Relaxed point defects in Ho3ONSe2 (C2/m)

Each is one defect in a periodic cell, named by the atoms that it adds and removes. Nearby atoms may have rearranged, and its site needn't be the most stable one. Unless it was free, the lattice is the bulk crystal's, which may come from another functional.

Br in place of one Se atom (BrHo24N8O8Se15, charge +1), relaxed in r2SCAN:
56
Lattice="-7.7005 5.7979 0.0339 -1.3624 3.8653 9.556 7.7005 9.6631 -0.0339" pbc="T T T"
Ho -1.735 1.941 0.537
Ho -1.653 5.801 0.547
Ho -1.715 9.663 0.547
Ho -1.735 13.532 0.531
O 0.406 1.895 1.3
O 0.422 5.794 1.299
O 0.399 9.673 1.308
O 0.403 13.586 1.297
Se 3.096 7.73 1.39
Se -4.587 9.627 1.448
Se 3.097 11.64 1.411
Br -4.59 5.8 1.471
N -1.702 3.877 1.826
N -1.707 7.717 1.832
N 5.94 9.673 1.781
N -1.708 11.611 1.801
Ho 0.394 11.609 2.447
Ho 0.42 3.857 2.453
Ho 0.413 7.737 2.456
Ho 0.288 15.466 2.484
Ho 4.231 9.656 3.076
Ho -3.421 11.615 3.094
Ho -3.353 3.808 3.187
Ho -3.357 7.792 3.191
Se 1.369 5.789 4.482
Se -6.269 7.728 4.488
Se 1.376 9.671 4.471
Se 1.427 13.538 4.451
Se 5.044 11.573 5.021
Se -2.735 5.801 5.07
Se -2.694 9.695 5.068
Se -2.717 13.528 5.054
Ho 2.061 7.732 6.426
Ho 2.056 11.595 6.435
Ho 2.062 15.464 6.433
Ho -5.654 9.662 6.488
Ho -1.769 3.865 7.107
Ho -1.767 7.751 7.091
Ho -1.755 11.606 7.102
Ho -1.769 15.436 7.089
N 0.341 7.735 7.714
N 0.352 11.601 7.725
N 0.341 15.45 7.716
N -7.363 9.662 7.796
Se 3.234 9.66 8.098
Se 3.238 13.532 8.103
O -1.777 5.816 8.235
Se -4.478 7.747 8.166
O -1.75 9.669 8.247
Se -4.477 11.585 8.16
O -1.776 17.375 8.232
O -1.764 13.52 8.253
Ho 0.321 5.835 8.965
Ho 0.373 9.669 8.99
Ho 0.356 13.527 9.002
Ho 0.316 17.357 8.964

Br in place of one Se atom (BrHo24N8O8Se15, charge +1), relaxed in HSE06:
56
Lattice="-7.7005 5.7979 0.0339 -1.3624 3.8653 9.556 7.7005 9.6631 -0.0339" pbc="T T T"
Ho -1.7 1.918 0.528
Ho -1.714 5.805 0.557
Ho -1.709 9.672 0.553
Ho -1.716 13.526 0.57
O 0.407 1.935 1.279
O 0.396 5.806 1.311
O 0.397 9.668 1.307
O 0.404 13.526 1.317
Se -4.586 5.795 1.443
Se 3.108 7.733 1.426
Se -4.599 9.697 1.424
Se 3.107 11.558 1.383
N -1.714 3.86 1.804
N -1.718 7.737 1.821
N 5.998 9.668 1.778
N -1.709 11.598 1.832
Ho 0.391 3.863 2.434
Ho 0.397 15.462 2.444
Ho 0.394 7.737 2.452
Ho 0.393 11.591 2.458
Ho -3.456 3.793 3.018
Ho -3.464 7.801 3.027
Ho 4.304 9.662 3.084
Ho -3.403 11.605 3.119
Se 1.267 5.79 4.518
Se -6.277 7.72 4.501
Se 1.401 9.664 4.482
Se 1.421 13.538 4.471
Br -2.728 5.797 5.03
Se 4.997 11.636 5.027
Se -2.733 9.624 5.067
Se -2.739 13.53 5.08
Ho 2.054 7.726 6.449
Ho 2.052 11.603 6.444
Ho -5.645 9.657 6.484
Ho 1.971 15.452 6.474
Ho -1.725 3.802 7.147
Ho -1.722 7.788 7.145
Ho -1.757 11.602 7.104
Ho -1.785 15.452 7.117
N 0.345 11.598 7.734
N 0.359 7.75 7.758
N -7.341 9.632 7.794
N 0.311 15.452 7.757
Se -4.457 7.706 8.119
Se 3.232 9.672 8.117
Se -4.466 11.591 8.143
Se 3.241 13.545 8.087
O -1.748 5.791 8.198
O -1.756 9.667 8.261
O -1.77 13.517 8.252
O -1.763 17.387 8.27
Ho 0.358 5.797 8.984
Ho 0.366 9.686 9.013
Ho 0.341 13.513 9.004
Ho 0.356 17.379 9.024

Br in place of one Se atom (BrHo24N8O8Se15, atomic moments summing to 0.6 μB), relaxed in HSE06:
56
Lattice="-7.7005 5.7979 0.0339 -1.3624 3.8653 9.556 7.7005 9.6631 -0.0339" pbc="T T T"
Ho -1.71 1.925 0.529
Ho -1.726 5.809 0.558
Ho -1.72 9.672 0.554
Ho -1.729 13.53 0.573
O 0.398 1.941 1.276
O 0.389 5.81 1.308
O 0.388 9.672 1.305
O 0.392 13.528 1.316
Se -4.615 5.798 1.414
Se 3.087 7.736 1.407
Se -4.618 9.694 1.408
Se 3.086 11.571 1.363
N -1.71 3.867 1.794
N -1.716 7.737 1.814
N 5.998 9.675 1.766
N -1.708 11.599 1.82
Ho 0.392 3.866 2.425
Ho 0.391 7.741 2.442
Ho 0.393 15.467 2.431
Ho 0.389 11.594 2.451
Ho -3.458 3.807 3.02
Ho -3.467 7.789 3.034
Ho 4.293 9.677 3.076
Ho -3.413 11.602 3.112
Se 1.285 5.798 4.517
Se -6.271 7.718 4.494
Se 1.41 9.664 4.475
Se 1.434 13.547 4.465
Br -2.673 5.794 5.035
Se 5.038 11.652 5.028
Se -2.697 9.624 5.068
Se -2.703 13.533 5.076
Ho 2.06 7.739 6.443
Ho 2.051 11.601 6.437
Ho -5.642 9.651 6.472
Ho 1.967 15.459 6.466
Ho -1.73 3.8 7.144
Ho -1.727 7.798 7.138
Ho -1.76 11.607 7.085
Ho -1.792 15.455 7.098
N 0.356 7.752 7.735
N 0.341 11.601 7.717
N 0.304 15.458 7.739
N -7.343 9.635 7.768
Se -4.464 7.707 8.108
Se 3.23 9.676 8.105
Se -4.472 11.591 8.122
Se 3.236 13.552 8.07
O -1.751 5.795 8.201
O -1.76 9.671 8.267
O -1.773 13.52 8.257
O -1.767 17.389 8.277
Ho 0.356 5.798 8.991
Ho 0.364 9.687 9.017
Ho 0.336 13.519 9.009
Ho 0.352 17.386 9.032

One Se vacancy (Ho24N8O8Se15, charge +2), loosely relaxed in r2SCAN:
55
Lattice="-7.7005 5.7979 0.0339 -1.3624 3.8653 9.556 7.7005 9.6631 -0.0339" pbc="T T T"
Ho -1.752 1.942 0.526
Ho -1.622 5.791 0.534
Ho -1.726 9.655 0.547
Ho -1.746 13.536 0.518
O 0.425 1.849 1.303
O 0.428 5.779 1.293
O 0.384 9.663 1.319
O 0.428 13.645 1.297
Se 3.084 7.721 1.384
Se -4.59 9.573 1.444
Se 3.092 11.696 1.406
N -1.721 3.887 1.828
N -1.744 7.675 1.841
N 5.907 9.678 1.778
N -1.706 11.62 1.786
Ho 0.394 11.61 2.447
Ho 0.424 3.849 2.457
Ho 0.398 7.727 2.462
Ho 0.222 15.47 2.511
Ho 4.193 9.656 3.07
Ho -3.426 11.612 3.079
Ho -3.326 3.753 3.253
Ho -3.346 7.837 3.263
Se 1.52 13.564 4.392
Se 1.356 5.766 4.477
Se -6.183 7.71 4.452
Se 1.379 9.673 4.471
Se 5.151 11.557 4.998
Se -2.708 13.526 5.033
Se -2.747 5.792 5.063
Se -2.654 9.717 5.069
Ho 2.058 7.71 6.418
Ho 2.051 11.612 6.431
Ho 2.069 15.456 6.437
Ho -5.66 9.667 6.505
Ho -1.781 3.862 7.124
Ho -1.778 7.762 7.087
Ho -1.763 11.613 7.107
Ho -1.783 15.415 7.086
N 0.331 7.735 7.701
N 0.348 11.61 7.713
N 0.332 15.439 7.705
N -7.368 9.661 7.828
Se 3.22 9.656 8.082
Se 3.236 13.533 8.107
O -1.789 5.829 8.229
Se -4.504 7.77 8.204
O -1.745 9.673 8.238
Se -4.5 11.558 8.201
O -1.788 17.361 8.227
O -1.774 13.513 8.262
Ho 0.294 17.337 8.95
Ho 0.303 5.854 8.95
Ho 0.378 9.671 8.978
Ho 0.351 13.522 9.005

One Se vacancy (Ho24N8O8Se15), relaxed in r2SCAN:
55
Lattice="-7.7005 5.7979 0.0339 -1.3624 3.8653 9.556 7.7005 9.6631 -0.0339" pbc="T T T"
Ho -1.725 5.799 0.545
Ho -1.712 1.933 0.559
Ho -1.724 9.661 0.552
Ho -1.705 13.536 0.556
O 0.428 1.936 1.301
O 0.389 5.801 1.299
O 0.392 9.66 1.306
O 0.438 13.542 1.292
Se 3.1 7.736 1.419
Se -4.608 9.641 1.444
Se 3.105 11.615 1.401
N -1.726 3.875 1.807
N -1.734 7.72 1.809
N 6.03 9.668 1.8
N -1.7 11.607 1.816
Ho 0.46 15.466 2.418
Ho 0.384 3.873 2.453
Ho 0.375 7.729 2.454
Ho 0.405 11.593 2.45
Ho -3.454 3.92 3.083
Ho -3.458 7.676 3.085
Ho 4.308 9.681 3.088
Ho -3.411 11.587 3.115
Se 1.369 5.793 4.477
Se -6.319 7.723 4.507
Se 1.383 9.661 4.477
Se 1.38 13.536 4.463
Se -2.725 9.64 5.049
Se 4.968 11.628 5.025
Se -2.71 5.796 5.074
Se -2.73 13.527 5.065
Ho 2.058 7.724 6.438
Ho 2.06 11.599 6.431
Ho 2.06 15.457 6.438
Ho -5.649 9.661 6.477
Ho -1.759 3.867 7.107
Ho -1.764 7.729 7.098
Ho -1.764 11.59 7.099
Ho -1.763 15.462 7.096
N 0.345 7.727 7.728
N 0.346 11.594 7.725
N 0.346 15.454 7.725
N -7.349 9.665 7.79
Se 3.234 9.663 8.106
Se 3.238 13.529 8.115
Se -4.478 7.741 8.161
O -1.763 9.66 8.244
Se -4.476 11.582 8.161
O -1.768 13.524 8.248
O -1.759 17.387 8.248
O -1.763 5.801 8.257
Ho 0.36 5.807 9.001
Ho 0.353 9.664 8.999
Ho 0.351 13.522 9
Ho 0.361 17.383 8.997

One Se vacancy (Ho24N8O8Se15, charge +1, atomic moments summing to 0.5 μB), relaxed in r2SCAN:
55
Lattice="-7.7005 5.7979 0.0339 -1.3624 3.8653 9.556 7.7005 9.6631 -0.0339" pbc="T T T"
Ho -1.727 1.938 0.549
Ho -1.67 5.795 0.545
Ho -1.723 13.535 0.539
Ho -1.722 9.658 0.55
O 0.438 1.888 1.299
O 0.412 5.792 1.297
O 0.392 9.663 1.309
O 0.44 13.595 1.29
Se 3.096 7.733 1.406
Se -4.597 9.607 1.441
Se 3.099 11.651 1.4
N -1.714 3.878 1.818
N -1.729 7.702 1.822
N 5.975 9.673 1.797
N -1.701 11.615 1.801
Ho 0.403 11.601 2.446
Ho 0.41 3.861 2.455
Ho 0.391 7.73 2.459
Ho 0.343 15.466 2.463
Ho 4.255 9.676 3.086
Ho -3.414 11.593 3.098
Ho -3.397 3.859 3.154
Ho -3.405 7.735 3.158
Se 1.425 13.544 4.441
Se 1.368 5.782 4.478
Se -6.271 7.721 4.491
Se 1.382 9.669 4.47
Se 5.021 11.608 5.017
Se -2.732 5.797 5.081
Se -2.707 9.661 5.055
Se -2.726 13.523 5.051
Ho 2.059 7.724 6.425
Ho 2.059 11.602 6.431
Ho 2.067 15.454 6.434
Ho -5.655 9.663 6.497
Ho -1.769 3.866 7.115
Ho -1.773 7.746 7.093
Ho -1.762 11.598 7.098
Ho -1.774 15.439 7.085
N 0.339 7.736 7.712
N 0.348 11.6 7.717
N 0.339 15.444 7.709
N -7.357 9.662 7.821
Se 3.23 9.66 8.097
Se 3.239 13.53 8.117
O -1.776 5.817 8.246
Se -4.49 7.75 8.187
O -1.755 9.668 8.243
Se -4.486 11.572 8.181
O -1.773 17.372 8.235
O -1.772 13.517 8.25
Ho 0.331 5.841 8.968
Ho 0.367 9.67 8.988
Ho 0.349 13.521 8.998
Ho 0.327 17.348 8.965

One interstitial H atom (HHo24N8O8Se16, charge +1), relaxed in r2SCAN:
57
Lattice="-7.7005 5.7979 0.0339 -1.3624 3.8653 9.556 7.7005 9.6631 -0.0339" pbc="T T T"
Ho -1.727 1.936 0.542
Ho -1.732 5.8 0.545
Ho -1.728 9.658 0.548
Ho -1.731 13.531 0.551
O 0.382 1.942 1.311
O 0.38 5.799 1.309
O 0.384 9.638 1.314
O 0.378 13.558 1.319
Se 3.091 7.713 1.42
Se 3.079 11.598 1.394
Se -4.62 5.805 1.46
Se -4.609 9.674 1.45
N -1.728 3.869 1.814
N -1.728 7.729 1.823
N 5.963 9.672 1.781
N -1.713 11.597 1.813
Ho 0.378 3.873 2.455
Ho 0.372 7.714 2.477
Ho 0.386 11.589 2.45
Ho 0.357 15.481 2.471
Ho -3.429 3.854 3.103
Ho -3.433 7.747 3.103
Ho 4.263 9.663 3.086
Ho -3.415 11.597 3.124
Se 1.339 5.792 4.495
Se -6.384 7.735 4.547
Se 1.36 9.667 4.485
Se 1.338 13.524 4.494
Se 4.969 11.591 5.043
Se -2.75 5.797 5.065
Se -2.738 9.657 5.073
Se -2.698 13.54 5.07
Ho 2.221 15.458 6.275
Ho 2.059 7.727 6.433
Ho 2.056 11.577 6.439
Ho -5.648 9.681 6.481
Ho -1.762 3.876 7.098
Ho -1.753 7.737 7.098
Ho -1.767 11.572 7.089
Ho -1.745 15.456 7.119
N 0.352 7.733 7.732
N 0.343 11.56 7.744
N -7.361 9.688 7.785
N 0.443 15.453 7.762
Se -4.486 7.724 8.123
Se 3.272 9.659 8.094
Se -4.459 11.6 8.143
Se 3.227 13.529 8.092
O -1.768 5.805 8.243
O -1.725 13.533 8.242
O -1.729 17.379 8.246
O -1.769 9.649 8.25
H 1.259 15.456 8.406
Ho 0.351 5.821 9.015
Ho 0.35 9.641 9.016
Ho 0.343 13.397 9.057
Ho 0.34 17.518 9.063

One interstitial H atom (HHo24N8O8Se16, charge -1), loosely relaxed in r2SCAN:
57
Lattice="-7.7005 5.7979 0.0339 -1.3624 3.8653 9.556 7.7005 9.6631 -0.0339" pbc="T T T"
H 0.31 11.595 0.073
Ho -1.71 1.93 0.549
Ho -1.719 5.795 0.552
Ho -1.672 9.669 0.561
Ho -1.681 13.532 0.56
O 0.412 1.949 1.307
O 0.405 5.788 1.313
O 0.403 13.672 1.344
Se 3.117 7.724 1.428
O 0.41 9.528 1.353
Se 3.161 11.6 1.391
Se -4.585 5.791 1.454
Se -4.583 9.675 1.455
N -1.697 3.866 1.824
N -1.718 7.71 1.825
N 5.982 9.69 1.806
N -1.712 11.602 1.868
Ho 0.433 11.598 2.274
Ho 0.41 3.868 2.454
Ho 0.385 7.694 2.491
Ho 0.387 15.502 2.489
Ho -3.41 3.865 3.122
Ho -3.422 7.731 3.107
Ho 4.274 9.66 3.092
Ho -3.403 11.606 3.15
Se 1.422 13.504 4.444
Se 1.378 5.775 4.514
Se -6.288 7.764 4.509
Se 1.377 9.673 4.494
Se -2.653 5.802 5.045
Se 5.012 11.59 5.031
Se -2.725 9.642 5.084
Se -2.726 13.551 5.097
Ho 2.075 7.734 6.445
Ho 2.114 15.447 6.373
Ho -5.629 9.647 6.516
Ho 2.067 11.612 6.452
Ho -1.736 3.878 7.102
Ho -1.745 7.733 7.112
Ho -1.733 11.577 7.092
Ho -1.751 15.458 7.197
N 0.391 15.454 7.576
N 0.362 7.732 7.74
N 0.362 11.595 7.742
N -7.339 9.657 7.79
Se 3.23 9.668 8.134
Se -4.458 11.596 8.144
Se 3.241 13.536 8.108
Se -4.455 7.713 8.152
O -1.769 13.451 8.229
O -1.772 17.457 8.224
O -1.74 5.804 8.254
O -1.748 9.655 8.259
Ho 0.376 5.791 9.014
Ho 0.371 9.676 9.018
Ho 0.315 13.608 9.019
Ho 0.309 17.307 9.019

One interstitial H atom (HHo24N8O8Se16, atomic moments summing to 0.6 μB), loosely relaxed in r2SCAN:
57
Lattice="-7.7005 5.7979 0.0339 -1.3624 3.8653 9.556 7.7005 9.6631 -0.0339" pbc="T T T"
Ho -1.732 1.936 0.542
Ho -1.736 5.795 0.544
Ho -1.734 9.664 0.534
Ho -1.727 13.528 0.531
O 0.375 1.948 1.32
O 0.377 5.793 1.314
O 0.385 9.667 1.295
O 0.385 13.525 1.301
Se -4.614 5.8 1.442
Se 3.091 7.729 1.4
Se 3.091 11.592 1.404
Se -4.622 9.668 1.457
N -1.736 3.869 1.824
N -1.721 7.736 1.804
N 5.977 9.663 1.772
N -1.716 11.596 1.804
Ho 0.383 7.74 2.44
Ho 0.379 15.453 2.443
Ho 0.354 3.872 2.49
Ho 0.385 11.591 2.451
Ho -3.446 3.865 3.118
Ho -3.422 7.733 3.107
Ho 4.266 9.66 3.068
Ho -3.417 11.603 3.105
Se 1.425 5.839 4.46
Se -6.287 7.694 4.491
Se 1.339 9.654 4.487
Se 1.339 13.528 4.494
Se 4.934 11.582 5.033
Se -2.749 5.806 5.067
Se -2.736 9.665 5.058
Se -2.728 13.531 5.061
H -0.105 3.818 5.385
Ho 2.042 11.583 6.437
Ho 2.059 7.746 6.459
Ho -5.709 9.659 6.453
Ho 2.07 15.453 6.455
Ho -1.74 3.863 7.079
Ho -1.776 7.733 7.099
Ho -1.777 11.59 7.096
Ho -1.766 15.456 7.093
N 0.335 7.732 7.735
N 0.332 11.588 7.733
N 0.343 15.452 7.728
N -7.355 9.664 7.837
Se -4.483 7.743 8.136
Se 3.229 9.668 8.112
Se -4.486 11.59 8.128
Se 3.234 13.518 8.099
O -1.764 5.804 8.247
O -1.771 13.523 8.241
O -1.757 17.38 8.237
O -1.774 9.659 8.252
Ho 0.344 5.821 9.03
Ho 0.34 9.662 9.01
Ho 0.346 13.521 8.999
Ho 0.352 17.372 9.018

One interstitial H atom (HHo24N8O8Se16, charge +1), relaxed in HSE06:
57
Lattice="-7.7005 5.7979 0.0339 -1.3624 3.8653 9.556 7.7005 9.6631 -0.0339" pbc="T T T"
Ho -1.72 1.937 0.552
Ho -1.726 5.799 0.555
Ho -1.721 9.658 0.557
Ho -1.724 13.531 0.56
O 0.385 1.943 1.308
O 0.385 5.8 1.307
O 0.389 9.638 1.31
O 0.383 13.56 1.315
Se 3.094 7.717 1.417
Se -4.603 9.672 1.448
Se 3.083 11.594 1.387
Se -4.617 5.806 1.456
N -1.723 3.869 1.815
N -1.721 7.729 1.822
N 5.97 9.673 1.78
N -1.709 11.597 1.813
Ho 0.38 3.874 2.447
Ho 0.388 11.588 2.441
Ho 0.375 7.714 2.469
Ho 0.36 15.481 2.461
Ho -3.422 3.853 3.096
Ho -3.426 7.747 3.096
Ho 4.274 9.665 3.082
Ho -3.408 11.6 3.119
Se 1.357 5.791 4.488
Se -6.367 7.736 4.537
Se 1.377 9.668 4.476
Se 1.36 13.519 4.479
Se -2.773 5.795 5.069
Se -2.759 9.658 5.077
Se 4.957 11.591 5.053
Se -2.719 13.542 5.081
Ho 2.208 15.454 6.27
Ho 2.05 7.724 6.439
Ho 2.05 11.578 6.445
Ho -5.654 9.684 6.488
Ho -1.766 3.878 7.107
Ho -1.756 7.738 7.106
Ho -1.772 11.571 7.098
Ho -1.743 15.455 7.131
N 0.346 7.733 7.734
N 0.337 11.557 7.744
N -7.368 9.69 7.786
N 0.442 15.452 7.77
Se -4.491 7.718 8.124
Se 3.27 9.659 8.098
Se 3.22 13.535 8.096
O -1.773 5.805 8.246
Se -4.463 11.603 8.152
O -1.729 13.531 8.246
O -1.733 17.379 8.249
O -1.773 9.646 8.253
H 1.259 15.456 8.41
Ho 0.343 5.822 9.007
Ho 0.343 9.641 9.008
Ho 0.337 13.393 9.046
Ho 0.335 17.52 9.053

One interstitial H atom (HHo24N8O8Se16, atomic moments summing to 0.6 μB), relaxed in HSE06:
57
Lattice="-7.7005 5.7979 0.0339 -1.3624 3.8653 9.556 7.7005 9.6631 -0.0339" pbc="T T T"
Ho -1.724 1.937 0.549
Ho -1.727 9.665 0.544
Ho -1.721 13.528 0.541
Ho -1.728 5.796 0.552
O 0.38 1.95 1.315
O 0.382 5.795 1.309
O 0.389 9.668 1.294
O 0.388 13.528 1.301
Se -4.608 5.802 1.442
Se 3.099 7.731 1.398
Se -4.613 9.668 1.45
Se 3.097 11.594 1.407
N -1.727 3.87 1.822
N -1.714 7.736 1.805
N 5.983 9.665 1.772
N -1.714 11.598 1.806
Ho 0.388 7.738 2.435
Ho 0.385 11.592 2.443
Ho 0.382 15.456 2.436
Ho 0.363 3.873 2.477
Ho -3.431 3.868 3.116
Ho -3.412 7.74 3.104
Ho 4.278 9.661 3.069
Ho -3.414 11.599 3.106
Se 1.432 5.837 4.45
Se -6.285 7.694 4.489
Se 1.356 9.663 4.473
Se 1.358 13.526 4.476
Se 4.919 11.585 5.039
Se -2.768 5.809 5.074
Se -2.754 9.667 5.073
Se -2.741 13.529 5.068
H -0.091 3.764 5.444
Ho 2.045 7.739 6.449
Ho -5.717 9.665 6.446
Ho 2.032 11.59 6.435
Ho 2.053 15.445 6.451
Ho -1.745 3.864 7.087
Ho -1.776 7.732 7.104
Ho -1.778 11.592 7.104
Ho -1.769 15.458 7.099
N 0.331 7.733 7.734
N 0.327 11.589 7.733
N 0.336 15.453 7.73
N -7.358 9.663 7.83
Se -4.489 7.742 8.129
Se 3.22 9.668 8.109
Se -4.492 11.591 8.132
Se 3.226 13.519 8.102
O -1.768 5.801 8.247
O -1.776 13.524 8.243
O -1.762 17.382 8.24
O -1.777 9.659 8.25
Ho 0.336 5.824 9.018
Ho 0.333 9.663 9
Ho 0.339 13.522 8.991
Ho 0.343 17.371 9.01

One interstitial H atom (HHo24N8O8Se16, charge -1), relaxed in HSE06:
57
Lattice="-7.7005 5.7979 0.0339 -1.3624 3.8653 9.556 7.7005 9.6631 -0.0339" pbc="T T T"
H 0.315 11.594 0.068
Ho -1.703 1.935 0.559
Ho -1.712 5.794 0.564
Ho -1.667 9.671 0.568
Ho -1.679 13.525 0.57
O 0.417 1.95 1.304
O 0.411 5.789 1.311
O 0.413 9.53 1.346
O 0.404 13.667 1.338
Se 3.122 7.726 1.427
Se -4.574 9.675 1.446
Se 3.158 11.596 1.387
Se -4.581 5.791 1.452
N -1.691 3.867 1.826
N -1.709 7.713 1.822
N 5.988 9.69 1.798
N -1.704 11.598 1.869
Ho 0.435 11.596 2.272
Ho 0.412 3.868 2.447
Ho 0.391 7.695 2.481
Ho 0.389 15.499 2.476
Ho -3.398 3.869 3.121
Ho -3.411 7.731 3.101
Ho 4.288 9.66 3.085
Ho -3.396 11.608 3.142
Se 1.447 13.497 4.431
Se 1.392 5.775 4.507
Se -6.273 7.762 4.507
Se 1.398 9.674 4.486
Se 4.984 11.588 5.046
Se -2.673 5.81 5.056
Se -2.74 9.647 5.087
Se -2.746 13.548 5.105
Ho 2.062 7.73 6.448
Ho 2.102 15.443 6.379
Ho -5.638 9.652 6.52
Ho 2.056 11.611 6.459
Ho -1.736 3.879 7.107
Ho -1.746 7.733 7.122
Ho -1.733 11.578 7.101
Ho -1.757 15.46 7.207
N 0.38 15.456 7.577
N 0.357 7.732 7.744
N 0.358 11.593 7.744
N -7.345 9.656 7.79
Se 3.223 9.666 8.14
Se 3.241 13.539 8.115
Se -4.457 7.712 8.153
Se -4.458 11.597 8.152
O -1.772 13.45 8.232
O -1.778 17.46 8.228
O -1.745 5.803 8.257
O -1.753 9.655 8.263
Ho 0.369 5.79 9.003
Ho 0.364 9.676 9.008
Ho 0.311 13.609 9.006
Ho 0.303 17.309 9.008

One interstitial F atom (FHo24N8O8Se16, charge -1), loosely relaxed in r2SCAN:
57
Lattice="-7.7005 5.7979 0.0339 -1.3624 3.8653 9.556 7.7005 9.6631 -0.0339" pbc="T T T"
Ho -1.728 1.936 0.526
Ho -1.704 9.678 0.528
Ho -1.706 13.498 0.49
Ho -1.727 5.802 0.571
O 0.38 1.95 1.336
O 0.402 5.804 1.319
O 0.405 9.669 1.284
O 0.401 13.496 1.3
Se -4.6 9.661 1.445
Se -4.627 5.809 1.465
Se 3.137 7.768 1.466
Se 3.137 11.539 1.462
N 6.009 9.642 1.612
N -1.72 3.877 1.836
N -1.699 7.748 1.817
N -1.707 11.585 1.825
Ho 0.384 3.866 2.468
Ho 0.412 7.743 2.452
Ho 0.41 11.59 2.455
Ho 0.312 15.452 2.538
Ho -3.461 3.884 3.104
Ho -3.409 7.732 3.126
Ho -3.433 11.582 3.095
Ho 4.57 9.651 3.193
F -1.047 15.46 4.32
Se 1.281 5.791 4.525
Se -6.214 7.792 4.511
Se 1.298 9.646 4.511
Se 1.411 13.473 4.485
Se -2.707 5.809 5.075
Se -2.713 9.661 5.081
Se 4.761 11.737 5.123
Se -2.967 13.377 5.166
Ho 2.032 7.732 6.449
Ho 2.043 11.574 6.442
Ho 2.08 15.466 6.401
Ho -5.641 9.665 6.497
Ho -1.688 15.453 6.93
Ho -1.765 3.864 7.112
Ho -1.76 7.736 7.117
Ho -1.771 11.589 7.126
N 0.371 15.462 7.693
N 0.333 7.726 7.776
N -7.356 9.658 7.787
N 0.336 11.591 7.767
Se 3.256 9.653 8.087
Se 3.22 13.536 8.093
Se -4.466 7.73 8.153
Se -4.478 11.592 8.177
O -1.745 13.561 8.208
O -1.738 17.357 8.199
O -1.763 5.796 8.253
O -1.766 9.657 8.275
Ho 0.34 5.79 9.042
Ho 0.365 9.666 9.029
Ho 0.365 13.543 8.993
Ho 0.353 17.376 9.004

One interstitial F atom (FHo24N8O8Se16, charge +1), loosely relaxed in r2SCAN:
57
Lattice="-7.7005 5.7979 0.0339 -1.3624 3.8653 9.556 7.7005 9.6631 -0.0339" pbc="T T T"
Ho -1.796 1.928 0.514
Ho -1.787 5.781 0.532
Ho 5.908 7.727 0.467
Ho -1.767 9.686 0.531
O 0.318 5.773 1.314
O 0.332 9.666 1.303
Se 3.003 11.59 1.337
O 0.308 13.548 1.28
O 0.309 1.938 1.353
Se 3.037 7.734 1.41
Se -4.68 5.79 1.502
Se -4.672 9.665 1.494
N 5.866 9.658 1.731
N -1.832 3.852 1.786
N -1.743 7.735 1.787
N -1.781 11.606 1.803
Ho 0.353 7.722 2.448
Ho 0.321 11.605 2.441
Ho 0.251 3.867 2.478
Ho 0.244 15.454 2.456
Ho -3.529 3.797 3.103
Ho -3.392 7.718 3.069
Ho 4.173 9.722 3.06
Ho -3.476 11.618 3.113
F 4.156 11.586 4.368
Se 1.266 5.775 4.524
Se 1.248 9.653 4.475
Se 1.231 13.556 4.499
Se -6.169 7.737 4.6
Se 6.827 11.608 4.685
Se -2.817 5.72 5.06
Se -2.811 9.66 5.069
Se -2.821 13.609 5.061
Ho 1.987 7.751 6.436
Ho 1.898 11.573 6.416
Ho 2.067 15.375 6.522
Ho -5.623 9.749 6.581
Ho -1.703 3.9 7.103
Ho -1.795 7.73 7.089
Ho -1.834 11.593 7.096
Ho -1.725 15.432 7.091
N 0.264 11.579 7.736
N 0.296 7.736 7.758
N -7.352 9.693 7.835
N 0.336 15.436 7.768
Se 3.211 9.703 8.024
Se 3.235 13.439 8.032
Se -4.503 7.725 8.144
O -1.822 9.655 8.242
Se -4.506 11.656 8.186
O -1.797 13.535 8.237
O -1.785 17.393 8.16
O -1.789 5.795 8.252
Ho 0.293 9.652 9.02
Ho 0.305 13.509 9.029
Ho 0.317 17.395 9.027
Ho 0.31 5.825 9.07

One interstitial F atom (FHo24N8O8Se16, atomic moments summing to 0.7 μB), loosely relaxed in r2SCAN:
57
Lattice="-7.7005 5.7979 0.0339 -1.3624 3.8653 9.556 7.7005 9.6631 -0.0339" pbc="T T T"
Ho -1.778 1.927 0.505
Ho -1.771 5.771 0.544
Ho 5.922 7.748 0.486
Ho -1.749 9.678 0.523
O 0.33 1.936 1.334
O 0.34 5.754 1.319
O 0.353 9.672 1.29
Se 3.031 11.594 1.335
O 0.322 13.565 1.303
Se 3.063 7.762 1.428
Se -4.653 5.755 1.524
Se -4.645 9.666 1.472
N 5.881 9.675 1.744
N -1.805 3.84 1.794
N -1.725 7.732 1.777
N -1.76 11.61 1.798
Ho 0.368 7.718 2.433
Ho 0.339 11.61 2.439
Ho 0.274 3.831 2.507
Ho 0.258 15.49 2.497
Ho -3.394 7.715 3.089
Ho 4.211 9.765 3.111
Ho -3.465 11.62 3.1
Ho -3.473 3.767 3.151
F 3.683 11.6 4.426
Se 1.291 5.776 4.514
Se -6.034 7.736 4.497
Se 1.146 9.614 4.498
Se 1.09 13.579 4.546
Se 6.477 11.593 4.729
Se -2.767 5.73 5.062
Se -2.767 9.685 5.067
Se -2.874 13.595 5.076
Ho 2.002 7.737 6.437
Ho 1.92 11.579 6.368
Ho -5.624 9.696 6.523
Ho 2.051 15.428 6.467
Ho -1.693 3.861 7.082
Ho -1.776 7.726 7.093
Ho -1.808 11.596 7.096
Ho -1.709 15.47 7.073
N 0.29 11.578 7.734
N 0.314 7.727 7.766
N -7.337 9.674 7.816
N 0.349 15.462 7.766
Se 3.22 9.709 8.021
Se 3.24 13.46 7.997
Se -4.481 7.724 8.14
O -1.768 5.789 8.243
O -1.8 9.654 8.247
Se -4.493 11.622 8.165
O -1.777 13.538 8.228
O -1.777 17.394 8.205
Ho 0.313 9.652 9.021
Ho 0.328 13.518 9.007
Ho 0.334 17.401 9.04
Ho 0.329 5.806 9.053
